Relaxed structures: P-3m1 SnSe2(0001) on F-43m GaP(111)B

4 cells of SnSe2(0001) on 4 of GaP(111)B, with [1-210] along [10-1]; the film is strained by +0.2% and +0.2% in the plane and −0.2% along its normal. The learned potential PET-MAD placed the film on the substrate, for up to three pairs of terminations. DFT then relaxed up to 6 Å on each side of the interface, with the rest of the substrate held and the rest of the film rigid, and the same atoms of each slab alone.

The interface (32 Ga, 32 P, 32 Se and 16 Sn atoms), relaxed in r2SCAN+rVV10:
112
Lattice="7.6854 0 0 -3.8427 6.6558 0 0 0 64" pbc="T T F"
P 3.844 4.443 7.762
Ga 3.846 2.469 9.277
Ga -2.137 5.426 9.283
Ga 2.137 5.429 9.282
P 3.84 0.002 9.748
Ga 0.003 2.227 10.076
P 1.94 3.34 10.371
P 5.75 3.339 10.374
P 3.843 6.647 10.371
Ga 3.841 0.005 12.296
Ga -0.001 0.017 12.707
Ga -1.903 3.321 12.709
Ga 1.908 3.322 12.708
P 1.972 1.081 13.367
P 5.71 1.078 13.366
P 3.844 4.438 13.412
P 0.001 4.501 13.366
Ga 1.921 1.109 15.732
Ga 5.764 1.109 15.732
Ga 0 4.437 15.732
Ga 3.843 4.437 15.732
P 0 2.219 16.517
P 3.843 2.219 16.517
P -1.921 5.546 16.517
P 1.921 5.546 16.517
Ga 0 2.219 18.87
Ga 3.843 2.219 18.87
Ga -1.921 5.546 18.87
Ga 1.921 5.546 18.87
P 0 0 19.654
P 3.843 0 19.654
P -1.921 3.328 19.654
P 1.921 3.328 19.654
Ga 0 0 22.007
Ga 3.843 0 22.007
Ga -1.921 3.328 22.007
Ga 1.921 3.328 22.007
P 1.921 1.109 22.792
P 5.764 1.109 22.792
P 0 4.437 22.792
P 3.843 4.437 22.792
Ga 1.921 1.109 25.145
Ga 5.764 1.109 25.145
Ga 0 4.437 25.145
Ga 3.843 4.437 25.145
P 0 2.219 25.929
P 3.843 2.219 25.929
P -1.921 5.546 25.929
P 1.921 5.546 25.929
Ga -0.017 2.206 28.272
Ga 3.825 2.224 28.286
Ga -1.956 5.558 28.282
Ga 1.898 5.555 28.291
P -1.924 3.334 29.03
P 1.887 3.327 29.048
P 3.806 0.004 29.091
P 7.656 0.006 29.1
Ga 5.682 3.335 31.364
Ga 1.967 3.351 31.389
Ga 3.848 0.014 31.457
Ga 3.85 6.523 31.474
P 1.89 1.123 32.215
P 5.79 1.116 32.176
P 3.836 4.357 32.304
Se -0.02 4.416 32.418
Se 5.294 1.441 34.341
Se 1.435 1.332 34.431
Se 3.761 5.424 34.935
Sn -1.659 3.643 36.008
Sn 2.258 3.433 36.183
Sn -0.054 6.436 36.255
Sn 3.851 6.515 37.273
Se 4.171 2.203 37.495
Se 0.212 2.346 37.753
Se 1.75 5.371 38.163
Se -1.771 5.494 38.308
Se 1.944 1.024 41.111
Se 5.787 1.024 41.111
Se 0.022 4.352 41.111
Se 3.865 4.352 41.111
Sn 1.944 3.243 42.684
Sn 5.787 3.243 42.684
Sn 0.022 6.57 42.684
Sn 3.865 6.57 42.684
Se 0.023 2.133 44.256
Se 3.865 2.133 44.256
Se -1.899 5.461 44.256
Se 1.944 5.461 44.256
Se 1.944 1.024 47.318
Se 5.787 1.024 47.318
Se 0.022 4.352 47.318
Se 3.865 4.352 47.318
Sn 1.944 3.243 48.89
Sn 5.787 3.243 48.89
Sn 0.022 6.57 48.89
Sn 3.865 6.57 48.89
Se 0.023 2.133 50.462
Se 3.865 2.133 50.462
Se -1.899 5.461 50.462
Se 1.944 5.461 50.462
Se 1.944 1.03 53.491
Se 5.787 1.03 53.491
Se 0.022 4.357 53.491
Se 3.865 4.357 53.491
Sn 1.945 3.251 55.062
Sn 5.788 3.251 55.062
Sn 0.023 6.579 55.062
Sn 3.866 6.579 55.062
Se 0.021 2.142 56.627
Se 3.864 2.142 56.627
Se -1.9 5.47 56.627
Se 1.943 5.47 56.627

The strained slab of P-3m1 SnSe2(0001) alone (32 Se and 16 Sn atoms), relaxed in r2SCAN+rVV10:
48
Lattice="7.6854 0 0 -3.8427 6.6558 0 0 0 35.84" pbc="T T F"
Se 1.865 1.193 7.081
Se 5.707 1.192 7.081
Se -0.056 4.521 7.08
Se 3.786 4.521 7.08
Sn 3.787 0.081 8.646
Sn 7.629 0.08 8.646
Sn 1.866 3.408 8.646
Sn 5.709 3.41 8.645
Se -0.058 2.3 10.217
Se 3.786 2.3 10.217
Se -1.979 5.627 10.216
Se 1.861 5.627 10.216
Se 1.858 1.187 13.244
Se 5.701 1.187 13.244
Se -0.063 4.515 13.244
Se 3.779 4.515 13.244
Sn 3.779 0.078 14.816
Sn 7.622 0.078 14.816
Sn 1.858 3.406 14.816
Sn 5.701 3.406 14.816
Se -0.063 2.296 16.388
Se 3.779 2.296 16.388
Se -1.985 5.624 16.388
Se 1.858 5.624 16.388
Se 1.858 1.187 19.451
Se 5.701 1.187 19.451
Se -0.063 4.515 19.451
Se 3.779 4.515 19.451
Sn 3.779 0.078 21.023
Sn 7.622 0.078 21.023
Sn 1.858 3.406 21.023
Sn 5.701 3.406 21.023
Se -0.063 2.296 22.595
Se 3.779 2.296 22.595
Se -1.985 5.624 22.595
Se 1.858 5.624 22.595
Se 1.858 1.192 25.624
Se 5.701 1.192 25.624
Se -0.063 4.52 25.624
Se 3.779 4.52 25.624
Sn 3.78 0.086 27.194
Sn 7.623 0.086 27.194
Sn 1.859 3.414 27.194
Sn 5.702 3.414 27.194
Se -0.064 2.305 28.76
Se 3.778 2.305 28.76
Se -1.986 5.633 28.76
Se 1.857 5.633 28.76

The interface (32 Ga, 32 P, 32 Se and 16 Sn atoms), relaxed in r2SCAN+rVV10:
112
Lattice="7.6854 0 0 -3.8427 6.6558 0 0 0 60.48" pbc="T T F"
Ga 1.921 1.27 6.753
Ga 0.139 4.359 6.751
Ga 3.709 4.362 6.751
P -0.211 2.099 6.853
P 4.053 2.099 6.852
P -1.918 5.549 6.922
P 1.922 5.79 6.855
Ga -0.006 2.216 9.244
Ga 3.852 2.216 9.245
Ga 1.924 5.557 9.246
Ga -1.919 5.549 9.333
P 3.851 0.005 10.071
P 7.681 0.006 10.07
P 1.923 3.329 10.059
P 5.765 3.322 10.07
Ga 0 0 12.414
Ga 3.843 0 12.414
Ga -1.921 3.328 12.414
Ga 1.921 3.328 12.414
P 1.921 1.109 13.199
P 5.764 1.109 13.199
P 0 4.437 13.199
P 3.843 4.437 13.199
Ga 1.921 1.109 15.552
Ga 5.764 1.109 15.552
Ga 0 4.437 15.552
Ga 3.843 4.437 15.552
P 0 2.219 16.336
P 3.843 2.219 16.336
P -1.921 5.546 16.336
P 1.921 5.546 16.336
Ga 0 2.219 18.689
Ga 3.843 2.219 18.689
Ga -1.921 5.546 18.689
Ga 1.921 5.546 18.689
P 0 0 19.474
P 3.843 0 19.474
P -1.921 3.328 19.474
P 1.921 3.328 19.474
Ga 0 0 21.827
Ga 3.843 0 21.827
Ga -1.921 3.328 21.827
Ga 1.921 3.328 21.827
P 1.921 1.109 22.611
P 5.764 1.109 22.611
P 0 4.437 22.611
P 3.843 4.437 22.611
Ga 1.92 1.097 24.989
Ga 5.764 1.103 24.952
Ga -0.007 4.437 24.989
Ga 3.849 4.437 24.989
P -0.014 2.204 25.734
P 3.858 2.204 25.732
P 1.922 5.557 25.737
P -1.92 5.541 25.789
Ga -0.1 2.156 28.119
Ga 3.931 2.157 28.116
Ga 1.917 5.647 28.124
Ga -1.928 5.539 28.211
P 1.919 3.316 28.583
P 5.762 3.323 28.975
P -0.006 6.645 28.975
P 3.846 6.644 28.977
Ga 1.927 3.292 30.825
Se 1.929 1.09 31.889
Se 5.772 1.067 31.927
Se 0.023 4.388 31.895
Se 3.832 4.386 31.895
Sn -0.01 2.164 33.542
Sn 3.868 2.163 33.541
Sn 1.928 5.524 33.546
Sn -1.917 5.505 33.927
Se 1.929 3.282 35.097
Se 3.942 0.011 35.214
Se 7.598 0.011 35.217
Se 5.77 3.177 35.211
Se 1.931 1.057 38.27
Se 5.773 1.057 38.27
Se 0.009 4.385 38.27
Se 3.852 4.385 38.27
Sn 0.009 2.167 39.842
Sn 3.852 2.167 39.842
Sn -1.912 5.495 39.842
Sn 1.931 5.495 39.842
Se 1.931 3.276 41.414
Se 5.773 3.276 41.414
Se 0.009 6.604 41.414
Se 3.852 6.604 41.414
Se 1.931 1.057 44.477
Se 5.773 1.057 44.477
Se 0.009 4.385 44.477
Se 3.852 4.385 44.477
Sn 0.009 2.167 46.049
Sn 3.852 2.167 46.049
Sn -1.912 5.495 46.049
Sn 1.931 5.495 46.049
Se 1.931 3.276 47.621
Se 5.773 3.276 47.621
Se 0.009 6.604 47.621
Se 3.852 6.604 47.621
Se 1.935 1.06 50.65
Se 5.778 1.06 50.65
Se 0.014 4.388 50.65
Se 3.857 4.388 50.65
Sn 0.017 2.17 52.22
Sn 3.86 2.17 52.22
Sn -1.904 5.498 52.22
Sn 1.938 5.498 52.22
Se 1.938 3.281 53.786
Se 5.781 3.281 53.786
Se 0.017 6.609 53.786
Se 3.859 6.609 53.786
